Relaxed structures: Pnma Fe3C(110) on R-3m KYS2(10-14)

2 cells of Fe3C(110) on 2 of KYS2(10-14), with [1-10] along [1-210]; the film is strained by −3.2% and −4.9% in the plane and +4.5% along its normal. The learned potential PET-MAD placed the film on the substrate, for up to three pairs of terminations. DFT then relaxed up to 6 Å on each side of the interface, with the rest of the substrate held and the rest of the film rigid, and the same atoms of each slab alone.

The interface (24 C, 72 Fe, 14 K, 28 S and 14 Y atoms), relaxed in r2SCAN+rVV10:
152
Lattice="8.0531 0 0 0 8.6315 0 0 0 44.8" pbc="T T F"
K 0.005 5.948 6.546
K 4.032 5.948 6.546
S 2.016 8.435 6.541
S 6.042 8.435 6.541
Y 0 1.541 6.924
Y 4.026 1.541 6.924
S 2.015 3.459 6.892
S 6.041 3.459 6.892
S 0.001 1.663 9.568
S 4.027 1.663 9.568
Y 2.013 3.578 9.64
Y 6.039 3.578 9.64
K 2.015 7.832 9.641
K 6.042 7.832 9.641
S 0 5.428 9.82
S 4.026 5.428 9.82
S 2.013 3.556 12.416
S 6.04 3.556 12.416
K 0 1.118 12.596
K 4.027 1.118 12.596
Y 0 5.434 12.596
Y 4.027 5.434 12.596
S 2.013 7.311 12.775
S 6.04 7.311 12.775
S 0 5.435 15.354
S 4.027 5.435 15.354
K 2.013 2.996 15.534
K 6.04 2.996 15.534
Y 2.013 7.312 15.534
Y 6.04 7.312 15.534
S 0 0.558 15.713
S 4.027 0.558 15.713
S 2.013 7.313 18.292
S 6.04 7.313 18.292
Y 0 0.559 18.472
Y 4.027 0.559 18.472
K 0 4.875 18.472
K 4.027 4.875 18.472
S 2.013 2.437 18.651
S 6.04 2.437 18.651
S 4.021 0.545 21.218
S 0.002 0.551 21.195
K 6.031 6.716 21.276
Y 2.015 2.445 21.437
Y 6.032 2.444 21.379
K 2.009 6.724 21.47
S 0.016 4.279 21.636
S 4.01 4.29 21.651
S 6.009 2.3 24.107
S 6.089 6.111 24.173
K 8.044 8.596 24.163
S 2.022 2.41 24.27
K 4.03 8.613 24.27
Y 8.042 4.211 24.478
Y 4.119 4.285 24.505
S 2.091 6.16 24.798
Fe 5.95 1.867 26.43
Fe 6.2 6.157 26.424
Fe 1.437 2.644 26.79
C 7.528 2.975 26.777
Fe 1.172 7.026 26.788
C 7.37 7.632 26.785
Fe 2.462 4.962 27.023
Fe 3.9 6.935 27.005
Fe 3.816 2.886 27.14
C 4.448 4.95 27.093
Fe 2.494 0.487 27.244
Fe 8.02 0.701 27.322
Fe 0.087 4.733 27.362
C 4.336 0.961 27.476
Fe 5.968 3.98 27.621
Fe 5.819 8.337 27.674
Fe 7.586 6.961 28.606
C 1.137 1.506 28.699
Fe 7.622 2.635 28.689
C 1.069 5.8 28.676
Fe 5.42 6.051 28.928
Fe 5.408 1.85 29.024
Fe 2.98 1.899 29.145
Fe 2.897 6.259 29.079
Fe 1.647 3.97 29.248
Fe 4.042 8.366 29.238
Fe 4.05 4.132 29.25
Fe 1.554 8.309 29.294
C 5.901 3.653 29.654
C 5.887 7.848 29.673
Fe 7.423 0.449 29.794
Fe 7.497 4.771 29.79
Fe 1.07 1.881 30.7
Fe 1.079 6.193 30.691
C 2.636 3.059 30.775
C 2.651 7.367 30.752
Fe 6.93 2.677 31.136
Fe 6.95 6.982 31.12
Fe 4.504 2.63 31.198
Fe 4.514 6.928 31.164
Fe 5.566 0.455 31.332
Fe 5.588 4.786 31.328
Fe 3.126 0.515 31.395
Fe 3.13 4.843 31.4
C 7.429 0.901 31.791
Fe 0.949 4.031 31.811
C 7.442 5.211 31.786
Fe 0.949 8.347 31.811
C 4.198 1.441 32.821
Fe 2.644 2.628 32.775
C 4.198 5.757 32.821
Fe 2.644 6.944 32.775
Fe 0.441 1.875 33.189
Fe 0.441 6.191 33.189
Fe 6.064 1.873 33.294
Fe 6.064 6.189 33.294
Fe 7.136 4.031 33.408
Fe 7.136 8.347 33.408
Fe 4.705 4.033 33.513
Fe 4.705 8.349 33.513
Fe 2.502 0.47 33.927
C 0.949 3.599 33.88
Fe 2.502 4.786 33.927
C 0.949 7.915 33.88
Fe 4.198 1.873 34.89
C 5.751 3.061 34.936
Fe 4.198 6.189 34.89
C 5.751 7.376 34.936
Fe 1.995 2.626 35.304
Fe 1.995 6.942 35.304
Fe 7.618 2.628 35.409
Fe 7.618 6.944 35.409
Fe 0.636 0.47 35.523
Fe 0.636 4.786 35.523
Fe 6.259 0.468 35.628
Fe 6.259 4.784 35.628
C 2.503 0.903 35.996
Fe 4.056 4.031 36.042
C 2.503 5.218 35.996
Fe 4.056 8.347 36.042
Fe 5.751 2.628 37.005
Fe 5.751 6.944 37.005
C 7.305 1.441 37.052
C 7.305 5.757 37.052
Fe 3.548 1.875 37.419
Fe 3.548 6.191 37.419
Fe 1.118 1.873 37.524
Fe 1.118 6.189 37.524
Fe 2.19 4.031 37.638
Fe 2.19 8.347 37.638
Fe 7.813 4.033 37.743
Fe 7.813 8.349 37.743
C 4.056 3.599 38.111
C 4.056 7.915 38.111
Fe 5.61 0.47 38.157
Fe 5.61 4.786 38.157

The strained slab of Pnma Fe3C(110) alone (24 C and 72 Fe atoms), relaxed in r2SCAN+rVV10:
96
Lattice="8.0531 0 0 0 8.6315 0 0 0 25.6" pbc="T T F"
Fe 5.82 2.046 7.062
Fe 5.82 6.362 7.062
C 7.126 3.432 7.234
C 7.126 7.747 7.234
Fe 1.02 2.983 7.375
Fe 1.021 7.298 7.375
Fe 3.623 3.073 7.544
Fe 3.623 7.389 7.544
Fe 2.226 0.873 7.643
Fe 2.226 5.188 7.642
Fe 7.861 0.772 7.805
C 4.124 1.016 7.822
Fe 7.861 5.088 7.805
C 4.124 5.332 7.822
Fe 5.642 4.24 8.211
Fe 5.642 8.556 8.211
Fe 7.351 2.88 9.15
Fe 7.351 7.196 9.15
C 0.847 1.748 9.172
C 0.847 6.063 9.172
Fe 5.136 2.038 9.49
Fe 5.136 6.353 9.49
Fe 2.672 2.181 9.611
Fe 2.672 6.497 9.611
Fe 3.764 0.025 9.758
Fe 1.335 4.254 9.794
Fe 3.764 4.341 9.758
Fe 1.335 8.569 9.794
C 5.626 3.843 10.176
C 5.626 8.159 10.176
Fe 7.199 0.697 10.29
Fe 7.199 5.013 10.29
Fe 0.808 2.138 11.192
Fe 0.808 6.453 11.192
C 2.379 3.31 11.269
C 2.379 7.626 11.269
Fe 6.674 2.922 11.633
Fe 6.674 7.238 11.633
Fe 4.246 2.879 11.686
Fe 4.246 7.195 11.686
Fe 5.313 0.719 11.836
Fe 5.313 5.035 11.836
Fe 2.865 0.78 11.908
Fe 2.865 5.096 11.908
C 7.177 1.149 12.287
Fe 0.689 4.284 12.318
C 7.177 5.465 12.287
Fe 0.689 8.6 12.318
C 3.938 1.694 13.328
Fe 2.385 2.882 13.282
C 3.938 6.01 13.328
Fe 2.385 7.197 13.282
Fe 0.182 2.129 13.696
Fe 0.182 6.444 13.696
Fe 5.805 2.127 13.8
Fe 5.805 6.442 13.8
Fe 6.876 4.284 13.915
Fe 6.876 8.6 13.915
Fe 4.446 4.287 14.02
Fe 4.446 8.602 14.02
Fe 2.243 0.724 14.434
C 0.69 3.852 14.387
Fe 2.243 5.04 14.434
C 0.69 8.168 14.387
Fe 3.938 2.127 15.397
C 5.492 3.314 15.443
Fe 3.938 6.442 15.397
C 5.492 7.629 15.443
Fe 1.735 2.879 15.811
Fe 1.735 7.195 15.811
Fe 7.358 2.882 15.916
Fe 7.358 7.197 15.916
Fe 0.377 0.724 16.03
Fe 0.377 5.04 16.03
Fe 6 0.722 16.135
Fe 6 5.037 16.135
C 2.243 1.156 16.503
Fe 3.797 4.284 16.549
C 2.243 5.471 16.503
Fe 3.797 8.6 16.549
Fe 5.492 2.882 17.512
Fe 5.492 7.197 17.512
C 7.046 1.694 17.559
C 7.046 6.01 17.559
Fe 3.289 2.129 17.926
Fe 3.289 6.444 17.926
Fe 0.859 2.127 18.031
Fe 0.859 6.442 18.031
Fe 1.931 4.284 18.145
Fe 1.931 8.6 18.145
Fe 7.554 4.287 18.25
Fe 7.554 8.602 18.25
C 3.797 3.852 18.618
C 3.797 8.168 18.618
Fe 5.351 0.724 18.664
Fe 5.351 5.04 18.664

The interface (24 C, 72 Fe, 14 K, 28 S and 14 Y atoms), relaxed in r2SCAN+rVV10:
152
Lattice="8.0531 0 0 0 8.6315 0 0 0 46.08" pbc="T T F"
K 0.005 5.948 6.822
K 4.032 5.948 6.822
S 2.016 8.435 6.817
S 6.042 8.435 6.817
Y 0 1.541 7.2
Y 4.026 1.541 7.2
S 2.015 3.459 7.168
S 6.041 3.459 7.168
S 0.001 1.663 9.844
S 4.027 1.663 9.844
Y 2.013 3.578 9.916
Y 6.039 3.578 9.916
K 2.015 7.832 9.917
K 6.042 7.832 9.917
S 0 5.428 10.096
S 4.026 5.428 10.096
S 2.013 3.556 12.692
S 6.04 3.556 12.692
K 0 1.118 12.872
K 4.027 1.118 12.872
Y 0 5.434 12.872
Y 4.027 5.434 12.872
S 2.013 7.311 13.051
S 6.04 7.311 13.051
S 0 5.435 15.63
S 4.027 5.435 15.63
K 2.013 2.996 15.81
K 6.04 2.996 15.81
Y 2.013 7.312 15.81
Y 6.04 7.312 15.81
S 0 0.558 15.989
S 4.027 0.558 15.989
S 2.013 7.313 18.568
S 6.04 7.313 18.568
Y 0 0.559 18.748
Y 4.027 0.559 18.748
K 0 4.875 18.748
K 4.027 4.875 18.748
S 2.013 2.437 18.927
S 6.04 2.437 18.927
S 0.018 0.554 21.505
S 4.053 0.558 21.501
K 6.075 6.748 21.522
Y 6.077 2.447 21.633
Y 2.027 2.452 21.693
K 2.024 6.749 21.79
S 4.054 4.326 21.892
S 0.039 4.3 21.971
S 2.095 2.43 24.379
S 6.07 2.366 24.358
S 6.15 6.161 24.376
Y 4.084 4.303 24.648
K 0.181 8.576 24.705
K 3.966 8.622 24.682
Y 0.106 4.166 24.884
S 2.143 6.047 25.4
Fe 5.808 2.305 26.525
Fe 6.05 6.643 26.481
C 0.869 3.997 27.478
Fe 2.718 4.73 27.548
Fe 7.835 5.54 27.526
C 1.148 0.289 27.579
Fe 7.559 1.224 27.563
Fe 5.496 4.562 27.767
Fe 5.418 0.149 27.901
Fe 4.074 6.738 27.86
Fe 1.721 7.062 27.935
Fe 3.061 0.423 27.974
Fe 1.607 2.336 27.979
Fe 4.008 2.649 28.039
C 5.943 6.546 28.431
C 5.839 2.131 28.488
Fe 7.473 3.329 28.532
Fe 7.577 7.708 28.497
Fe 1.222 4.728 29.389
C 2.713 5.972 29.38
Fe 1.156 0.442 29.558
C 2.698 1.671 29.567
Fe 6.991 1.239 29.941
Fe 4.574 5.508 29.881
Fe 7.056 5.587 29.856
Fe 4.567 1.214 29.983
Fe 5.633 3.367 30.119
Fe 5.677 7.629 30.126
Fe 3.244 7.723 30.111
Fe 3.156 3.447 30.157
C 7.502 3.79 30.53
C 7.534 8.081 30.538
Fe 1.003 2.603 30.613
Fe 1.066 6.908 30.568
Fe 2.7 1.192 31.542
Fe 2.725 5.536 31.5
C 4.271 0.021 31.601
C 4.298 4.369 31.569
Fe 0.543 4.722 31.935
Fe 0.504 0.392 32
Fe 6.149 4.779 32.035
Fe 6.122 0.446 32.065
Fe 7.199 2.617 32.193
Fe 7.226 6.921 32.17
Fe 4.752 2.58 32.257
Fe 4.753 6.872 32.254
C 1.022 2.179 32.611
C 1.022 6.495 32.611
Fe 2.576 3.366 32.657
Fe 2.576 7.682 32.657
Fe 4.271 0.454 33.621
Fe 4.271 4.769 33.621
C 5.824 1.641 33.667
C 5.824 5.956 33.667
Fe 2.068 1.206 34.035
Fe 2.068 5.522 34.035
Fe 7.691 1.209 34.14
Fe 7.691 5.524 34.14
Fe 0.71 3.366 34.254
Fe 0.71 7.682 34.254
Fe 6.333 3.364 34.359
Fe 6.333 7.68 34.359
C 2.576 3.799 34.726
C 2.576 8.114 34.726
Fe 4.13 2.611 34.773
Fe 4.13 6.927 34.773
Fe 5.825 1.209 35.736
Fe 5.825 5.524 35.736
C 7.378 0.022 35.782
C 7.378 4.337 35.782
Fe 3.622 0.456 36.15
Fe 3.622 4.771 36.15
Fe 1.192 0.454 36.255
Fe 1.192 4.769 36.255
Fe 2.263 2.611 36.369
Fe 2.263 6.927 36.369
Fe 7.886 2.614 36.474
Fe 7.886 6.929 36.474
C 4.13 2.179 36.842
C 4.13 6.495 36.842
Fe 5.683 3.366 36.888
Fe 5.683 7.682 36.888
Fe 7.378 0.454 37.851
C 0.879 1.641 37.898
Fe 7.378 4.769 37.851
C 0.879 5.956 37.898
Fe 5.175 1.206 38.265
Fe 5.175 5.522 38.265
Fe 2.745 1.209 38.37
Fe 2.745 5.524 38.37
Fe 3.817 3.366 38.484
Fe 3.817 7.682 38.484
Fe 1.387 3.364 38.589
Fe 1.387 7.68 38.589
C 5.683 3.799 38.957
C 5.683 8.114 38.957

The strained slab of Pnma Fe3C(110) alone (24 C and 72 Fe atoms), relaxed in r2SCAN+rVV10:
96
Lattice="8.0531 0 0 0 8.6315 0 0 0 25.92" pbc="T T F"
Fe 6.097 2.09 6.82
Fe 6.097 6.406 6.82
Fe 7.946 0.768 7.737
Fe 7.946 5.084 7.737
C 1.215 3.754 7.897
C 1.215 8.069 7.897
Fe 5.683 4.209 8.068
Fe 3.111 4.302 8.08
Fe 5.683 8.525 8.068
Fe 3.111 8.618 8.08
Fe 4.292 2.161 8.331
Fe 4.292 6.476 8.331
Fe 1.891 2.125 8.455
Fe 1.891 6.441 8.456
C 6.12 1.683 8.831
Fe 7.716 2.885 8.802
C 6.12 5.998 8.831
Fe 7.716 7.201 8.802
Fe 1.361 4.287 9.82
Fe 1.361 8.603 9.82
C 2.908 1.151 9.856
C 2.908 5.467 9.856
Fe 4.78 0.732 10.238
Fe 7.246 0.795 10.202
Fe 4.78 5.048 10.238
Fe 7.246 5.11 10.202
Fe 5.864 2.9 10.413
Fe 5.864 7.216 10.413
Fe 3.407 2.961 10.482
Fe 3.407 7.276 10.482
Fe 1.23 2.151 10.939
C 7.715 3.315 10.851
Fe 1.23 6.466 10.939
C 7.715 7.631 10.851
Fe 2.911 0.74 11.852
C 4.489 3.906 11.912
Fe 2.911 5.056 11.852
C 4.489 8.222 11.912
Fe 0.717 4.255 12.304
Fe 0.717 8.57 12.304
Fe 6.339 4.306 12.371
Fe 6.339 8.622 12.371
Fe 7.401 2.148 12.505
Fe 7.401 6.464 12.505
Fe 4.952 2.107 12.57
Fe 4.952 6.423 12.57
C 1.222 1.721 12.937
C 1.222 6.037 12.937
Fe 2.775 2.908 12.983
Fe 2.775 7.224 12.983
Fe 4.471 4.311 13.947
Fe 4.471 8.627 13.947
C 6.024 1.182 13.993
C 6.024 5.498 13.993
Fe 2.268 0.748 14.36
Fe 2.268 5.064 14.36
Fe 7.891 0.75 14.465
Fe 7.891 5.066 14.465
Fe 0.909 2.908 14.58
Fe 0.909 7.224 14.58
Fe 6.532 2.906 14.684
Fe 6.532 7.221 14.684
Fe 4.329 2.153 15.098
C 2.776 3.34 15.052
Fe 4.329 6.469 15.098
C 2.776 7.656 15.052
Fe 6.024 0.75 16.062
C 7.578 3.879 16.108
Fe 6.024 5.066 16.062
C 7.578 8.194 16.108
Fe 3.821 4.313 16.476
Fe 3.821 8.629 16.476
Fe 1.391 4.311 16.581
Fe 1.391 8.627 16.581
Fe 2.463 2.153 16.695
Fe 2.463 6.469 16.695
Fe 0.033 2.155 16.8
Fe 0.033 6.471 16.8
C 4.329 1.721 17.167
Fe 5.883 2.908 17.214
C 4.329 6.037 17.167
Fe 5.883 7.224 17.214
C 1.078 1.182 18.223
Fe 7.578 4.311 18.177
C 1.078 5.498 18.223
Fe 7.578 8.627 18.177
Fe 5.375 0.748 18.591
Fe 5.375 5.064 18.591
Fe 2.945 0.75 18.696
Fe 2.945 5.066 18.696
Fe 4.016 2.908 18.81
Fe 4.016 7.224 18.81
Fe 1.586 2.906 18.915
Fe 1.586 7.221 18.915
C 5.883 3.34 19.283
C 5.883 7.656 19.283

The interface (24 C, 72 Fe, 14 K, 28 S and 14 Y atoms), relaxed in r2SCAN+rVV10:
152
Lattice="8.0531 0 0 0 8.6315 0 0 0 46.08" pbc="T T F"
K 0.005 5.948 6.644
K 4.032 5.948 6.644
S 2.016 8.435 6.638
S 6.042 8.435 6.638
Y 0 1.541 7.021
Y 4.026 1.541 7.021
S 2.015 3.459 6.99
S 6.041 3.459 6.99
S 0.001 1.663 9.666
S 4.027 1.663 9.666
Y 2.013 3.578 9.738
Y 6.039 3.578 9.738
K 2.015 7.832 9.738
K 6.042 7.832 9.738
S 0 5.428 9.917
S 4.026 5.428 9.917
S 2.013 3.556 12.514
S 6.04 3.556 12.514
K 0 1.118 12.694
K 4.027 1.118 12.694
Y 0 5.434 12.694
Y 4.027 5.434 12.694
S 2.013 7.311 12.873
S 6.04 7.311 12.873
S 0 5.435 15.452
S 4.027 5.435 15.452
K 2.013 2.996 15.631
K 6.04 2.996 15.631
Y 2.013 7.312 15.631
Y 6.04 7.312 15.631
S 0 0.558 15.811
S 4.027 0.558 15.811
S 2.013 7.313 18.39
S 6.04 7.313 18.39
Y 0 0.559 18.569
Y 4.027 0.559 18.569
K 0 4.875 18.569
K 4.027 4.875 18.569
S 2.013 2.437 18.749
S 6.04 2.437 18.749
S 4.062 0.575 21.325
S 8.038 0.584 21.327
Y 6.042 2.457 21.435
K 2.034 6.735 21.417
Y 2.041 2.482 21.518
K 6.056 6.766 21.634
S 8.001 4.302 21.706
S 4.111 4.305 21.753
S 2.03 2.454 24.151
S 2.012 6.242 24.345
K 3.984 0.039 24.411
K 0.142 0.104 24.422
Y 0.193 4.407 24.455
Y 3.933 4.401 24.641
S 6.122 2.626 24.975
S 6.186 6.243 25.037
C 3.187 3.54 26.876
Fe 7.639 2.438 27.023
Fe 4.906 2.669 27.008
Fe 6.447 4.588 26.999
Fe 5.135 6.936 27.103
Fe 7.609 7.086 27.081
C 3.19 7.27 27.076
Fe 6.147 0.526 27.346
C 0.012 0.483 27.406
Fe 3.794 0.447 27.484
Fe 3.509 5.264 27.529
Fe 1.392 4.043 27.597
C 7.981 5.34 27.846
Fe 1.618 8.224 27.775
Fe 3.159 2.804 28.633
C 4.719 1.641 28.782
Fe 1.032 1.75 28.945
C 4.764 5.891 28.924
Fe 3.312 7.157 28.992
Fe 1.117 6.201 29.104
Fe 6.607 2.012 29.202
Fe 6.643 6.259 29.168
Fe 5.289 4.087 29.27
Fe 7.771 4.075 29.324
Fe 7.72 8.406 29.333
Fe 5.3 8.465 29.506
C 1.527 3.581 29.746
C 1.539 8.033 29.834
Fe 3.087 0.647 29.886
Fe 3.111 4.846 29.905
Fe 4.761 2.05 30.79
C 6.341 3.197 30.821
Fe 4.805 6.294 30.849
C 6.363 7.455 30.857
Fe 2.559 2.76 31.218
Fe 0.142 2.702 31.279
Fe 0.156 7.04 31.303
Fe 2.573 7.087 31.297
Fe 1.21 0.567 31.44
Fe 1.209 4.865 31.402
Fe 6.832 0.608 31.514
Fe 6.841 4.934 31.474
C 3.052 0.995 31.904
C 3.072 5.29 31.897
Fe 4.663 4.153 31.96
Fe 4.646 8.495 31.962
C 7.876 1.542 32.928
Fe 6.323 2.729 32.881
C 7.876 5.858 32.928
Fe 6.323 7.045 32.881
Fe 4.12 1.977 33.295
Fe 4.12 6.292 33.295
Fe 1.69 1.974 33.4
Fe 1.69 6.29 33.4
Fe 2.761 4.132 33.515
Fe 2.761 8.448 33.515
Fe 0.331 4.134 33.619
Fe 0.331 8.45 33.619
Fe 6.181 0.572 34.033
C 4.628 3.7 33.987
Fe 6.181 4.887 34.033
C 4.628 8.016 33.987
Fe 7.877 1.974 34.997
C 1.377 3.162 35.043
Fe 7.877 6.29 34.997
C 1.377 7.477 35.043
Fe 5.674 2.727 35.411
Fe 5.674 7.043 35.411
Fe 3.243 2.729 35.516
Fe 3.243 7.045 35.516
Fe 4.315 0.572 35.63
Fe 4.315 4.887 35.63
Fe 1.885 0.569 35.735
Fe 1.885 4.885 35.735
C 6.181 1.004 36.102
Fe 7.735 4.132 36.149
C 6.181 5.319 36.102
Fe 7.735 8.448 36.149
Fe 1.377 2.729 37.112
Fe 1.377 7.045 37.112
C 2.931 1.542 37.158
C 2.931 5.858 37.158
Fe 7.227 1.977 37.526
Fe 7.227 6.292 37.526
Fe 4.797 1.974 37.631
Fe 4.797 6.29 37.631
Fe 5.869 4.132 37.745
Fe 5.869 8.448 37.745
Fe 3.439 4.134 37.85
Fe 3.439 8.45 37.85
C 7.735 3.7 38.218
C 7.735 8.016 38.218
Fe 1.236 0.572 38.264
Fe 1.236 4.887 38.264
Fe 2.931 1.974 39.227
Fe 2.931 6.29 39.227

The strained slab of Pnma Fe3C(110) alone (24 C and 72 Fe atoms), relaxed in r2SCAN+rVV10:
96
Lattice="8.0531 0 0 0 8.6315 0 0 0 25.92" pbc="T T F"
C 2.917 3.486 7.015
C 2.917 7.801 7.015
Fe 7.4 3.013 7.209
Fe 4.772 3.131 7.161
Fe 7.4 7.329 7.209
Fe 4.771 7.447 7.161
Fe 5.92 0.9 7.361
Fe 3.421 1.045 7.414
Fe 5.92 5.216 7.361
Fe 3.421 5.361 7.414
C 7.783 0.993 7.639
C 7.783 5.309 7.639
Fe 1.341 4.23 7.791
Fe 1.341 8.545 7.791
C 4.598 1.849 8.845
C 4.598 6.165 8.845
Fe 3.037 3.028 8.861
Fe 3.037 7.343 8.861
Fe 0.866 2.049 9.067
Fe 0.866 6.365 9.067
Fe 6.44 2.242 9.284
Fe 6.44 6.558 9.284
Fe 7.543 0.045 9.419
Fe 7.543 4.361 9.419
Fe 5.087 0.04 9.484
Fe 5.087 4.356 9.484
Fe 2.902 0.799 9.924
C 1.321 3.866 9.863
Fe 2.902 5.115 9.924
C 1.321 8.182 9.863
Fe 4.569 2.233 10.86
C 6.145 3.391 10.931
Fe 4.569 6.548 10.86
C 6.145 7.707 10.931
Fe 8.006 2.937 11.342
Fe 2.372 2.993 11.315
Fe 2.372 7.309 11.315
Fe 8.006 7.253 11.342
Fe 1.021 0.786 11.482
Fe 1.021 5.102 11.482
Fe 6.634 0.846 11.559
Fe 6.634 5.162 11.559
C 2.871 1.208 11.945
C 2.871 5.524 11.945
Fe 4.455 0.069 12.014
Fe 4.455 4.384 12.014
Fe 6.127 2.953 12.937
Fe 6.127 7.269 12.937
C 7.681 1.766 12.983
C 7.681 6.082 12.983
Fe 3.924 2.2 13.351
Fe 3.924 6.516 13.351
Fe 1.494 2.198 13.456
Fe 1.494 6.514 13.456
Fe 2.566 0.04 13.57
Fe 2.566 4.356 13.57
Fe 0.136 0.042 13.675
Fe 0.136 4.358 13.675
C 4.432 3.924 14.042
C 4.432 8.24 14.042
Fe 5.986 0.795 14.089
Fe 5.986 5.111 14.089
Fe 7.681 2.198 15.052
C 1.181 3.385 15.098
Fe 7.681 6.514 15.052
C 1.181 7.701 15.098
Fe 5.478 2.951 15.466
Fe 5.478 7.267 15.466
Fe 3.048 2.953 15.571
Fe 3.048 7.269 15.571
Fe 4.12 0.795 15.685
Fe 4.12 5.111 15.685
Fe 1.69 0.793 15.79
Fe 1.69 5.109 15.79
Fe 7.54 0.04 16.204
C 5.986 1.227 16.158
Fe 7.54 4.356 16.204
C 5.986 5.543 16.158
C 2.735 1.766 17.214
Fe 1.182 2.953 17.167
C 2.735 6.082 17.214
Fe 1.182 7.269 17.167
Fe 7.032 2.2 17.581
Fe 7.032 6.516 17.581
Fe 4.602 2.198 17.686
Fe 4.602 6.514 17.686
Fe 5.673 0.04 17.8
Fe 5.673 4.356 17.8
Fe 3.243 0.042 17.905
Fe 3.243 4.358 17.905
Fe 1.04 0.795 18.319
C 7.54 3.924 18.273
Fe 1.04 5.111 18.319
C 7.54 8.24 18.273
Fe 2.735 2.198 19.283
Fe 2.735 6.514 19.283
